Relaxed point defects in TiNiCo2 (P4/mmm)

Each is one defect in a periodic cell, named by the atoms that it adds and removes. Nearby atoms may have rearranged, and its site needn't be the most stable one. Unless it was free, the lattice is the bulk crystal's, which may come from another functional.

One interstitial H atom (Co18HNi9Ti9, net moment 15.3 μB), relaxed in r2SCAN with the lattice free:
37
Lattice="7.1107 -3.5534 0.0005 0 7.1074 -3.6627 3.5559 7.1075 3.6627" pbc="T T T"
Co 3.576 1.813 -1.855
Co 7.129 1.81 -1.859
Co 1.802 3.589 -1.854
Co 5.355 3.584 -1.86
Co 3.585 5.363 -1.859
Co 7.102 5.363 -1.859
Co 1.803 7.107 -1.859
Co 5.356 7.141 -1.859
H 1.801 8.918 -1.859
Co 3.611 8.92 -1.859
Ni 5.36 -1.747 -0.03
Ti 3.591 0.022 -0.035
Ti 7.121 0.044 -0.036
Ni 1.8 1.811 -0.033
Ni 5.349 1.811 -0.028
Ti 3.589 3.601 -0.028
Ti 7.124 3.575 -0.028
Ni 1.801 5.364 -0.028
Ni 5.363 5.365 -0.027
Ni 8.912 5.365 -0.023
Ti 3.591 7.131 -0.02
Ti 7.122 7.154 -0.02
Ni 5.353 8.922 -0.026
Ni 8.908 8.916 -0.029
Ti 3.589 10.707 -0.022
Ti 7.134 10.695 -0.028
Ni 5.36 12.475 -0.026
Co 7.128 1.812 1.804
Co 1.799 3.621 1.803
Co 5.358 3.592 1.805
Co 8.91 3.587 1.799
Co 3.583 5.366 1.804
Co 7.137 5.362 1.799
Co 5.359 7.143 1.809
Co 8.909 7.14 1.798
Co 3.579 8.918 1.803
Ti 3.568 7.129 3.629
